Relaxed crystal structures

Ni5Ga2Te4 (P-3m1), relaxed in r2SCAN+rVV10:
{"group": "P-3m1", "cell": {"a": 3.814, "c": 15.404}, "sites": [["Ni", "1a", 0, 0, 0], ["Ni", "2c", 0, 0, 0.1702], ["Ni", "2c", 0, 0, 0.3282], ["Ga", "2d", "1/3", "2/3", 0.254], ["Te", "2d", "1/3", "2/3", 0.5931], ["Te", "2d", "1/3", "2/3", 0.9082]]}

Ni3Ga (Pm-3m), relaxed in r2SCAN+rVV10:
{"group": "Pm-3m", "cell": {"a": 3.527}, "sites": [["Ga", "1a", 0, 0, 0], ["Ni", "3c", 0, 0.5, 0.5]]}

Ni3Ga (Pm-3m), relaxed in LDA:
{"group": "Pm-3m", "cell": {"a": 3.49}, "sites": [["Ga", "1a", 0, 0, 0], ["Ni", "3c", 0, 0.5, 0.5]]}

Ni2VGa (Fm-3m), relaxed in r2SCAN+rVV10:
{"group": "Fm-3m", "cell": {"a": 5.724}, "sites": [["Ga", "4a", 0, 0, 0], ["V", "4b", 0.5, 0.5, 0.5], ["Ni", "8c", 0.25, 0.25, 0.25]]}

V6NiGa (Pm-3), relaxed in r2SCAN+rVV10:
{"group": "Pm-3", "cell": {"a": 4.684}, "sites": [["Ga", "1a", 0, 0, 0], ["Ni", "1b", 0.5, 0.5, 0.5], ["V", "6f", 0.2571, 0, 0.5]]}

VNi8Ga (P4/m), relaxed in r2SCAN+rVV10:
{"group": "P4/m", "cell": {"a": 5.514, "c": 3.539}, "sites": [["Ga", "1a", 0, 0, 0], ["V", "1d", 0.5, 0.5, 0.5], ["Ni", "4j", 0.1994, 0.406, 0], ["Ni", "4k", 0.6954, 0.8967, 0.5]]}

TiNi8Ga (P4/m), relaxed in r2SCAN+rVV10:
{"group": "P4/m", "cell": {"a": 5.57, "c": 3.559}, "sites": [["Ga", "1a", 0, 0, 0], ["Ti", "1d", 0.5, 0.5, 0.5], ["Ni", "4j", 0.1945, 0.4008, 0], ["Ni", "4k", 0.6962, 0.8998, 0.5]]}

Ni8GaSi (P4/m), relaxed in r2SCAN+rVV10:
{"group": "P4/m", "cell": {"a": 5.475, "c": 3.545}, "sites": [["Ga", "1a", 0, 0, 0], ["Si", "1d", 0.5, 0.5, 0.5], ["Ni", "4j", 0.2013, 0.4012, 0], ["Ni", "4k", 0.6945, 0.8909, 0.5]]}

Ni3Ga (P63/mmc), relaxed in r2SCAN+rVV10:
{"group": "P6_3/mmc", "cell": {"a": 5.005, "c": 4.042}, "sites": [["Ga", "2c", "1/3", "2/3", 0.25], ["Ni", "6h", 0.8357, 0.6714, 0.25]]}

Ni6GaSn (P-6m2), relaxed in r2SCAN+rVV10:
{"group": "P-6m2", "cell": {"a": 5.13, "c": 4.107}, "sites": [["Ga", "1c", "1/3", "2/3", 0], ["Sn", "1f", "2/3", "1/3", 0.5], ["Ni", "3j", 0.8411, 0.1589, 0], ["Ni", "3k", 0.1649, 0.8351, 0.5]]}

Ni6GaGe (P-6m2), relaxed in r2SCAN+rVV10:
{"group": "P-6m2", "cell": {"a": 5.002, "c": 4.032}, "sites": [["Ga", "1c", "1/3", "2/3", 0], ["Ge", "1f", "2/3", "1/3", 0.5], ["Ni", "3j", 0.8348, 0.1652, 0], ["Ni", "3k", 0.1649, 0.8351, 0.5]]}

CrNi8Ga (P4/m), relaxed in r2SCAN+rVV10:
{"group": "P4/m", "cell": {"a": 5.549, "c": 3.519}, "sites": [["Ga", "1a", 0, 0, 0], ["Cr", "1d", 0.5, 0.5, 0.5], ["Ni", "4j", 0.1986, 0.4007, 0], ["Ni", "4k", 0.6962, 0.8976, 0.5]]}

LaNi4Ga (Cmmm), relaxed in r2SCAN+rVV10:
{"group": "Cmmm", "cell": {"a": 5.096, "b": 8.452, "c": 4.008}, "sites": [["La", "2a", 0, 0, 0], ["Ga", "2c", 0.5, 0, 0.5], ["Ni", "4i", 0, 0.3295, 0], ["Ni", "4f", 0.25, 0.25, 0.5]]}

Ni8Te (I4/mmm), relaxed in r2SCAN+rVV10:
{"group": "I4/mmm", "cell": {"a": 7.543, "c": 3.593}, "sites": [["Te", "2a", 0, 0, 0], ["Ni", "8h", 0.3277, 0.3277, 0], ["Ni", "8i", 0.3405, 0, 0]]}

NbNi8Ga (P4/m), relaxed in LDA:
{"group": "P4/m", "cell": {"a": 5.537, "c": 3.559}, "sites": [["Ga", "1a", 0, 0, 0], ["Nb", "1d", 0.5, 0.5, 0.5], ["Ni", "4j", 0.1921, 0.4024, 0], ["Ni", "4k", 0.6975, 0.9046, 0.5]]}

Ni6Ga2C (Fm-3m), relaxed in r2SCAN+rVV10:
{"group": "Fm-3m", "cell": {"a": 7.237}, "sites": [["C", "4a", 0, 0, 0], ["Ga", "8c", 0.25, 0.25, 0.25], ["Ni", "24e", 0.2554, 0, 0]]}
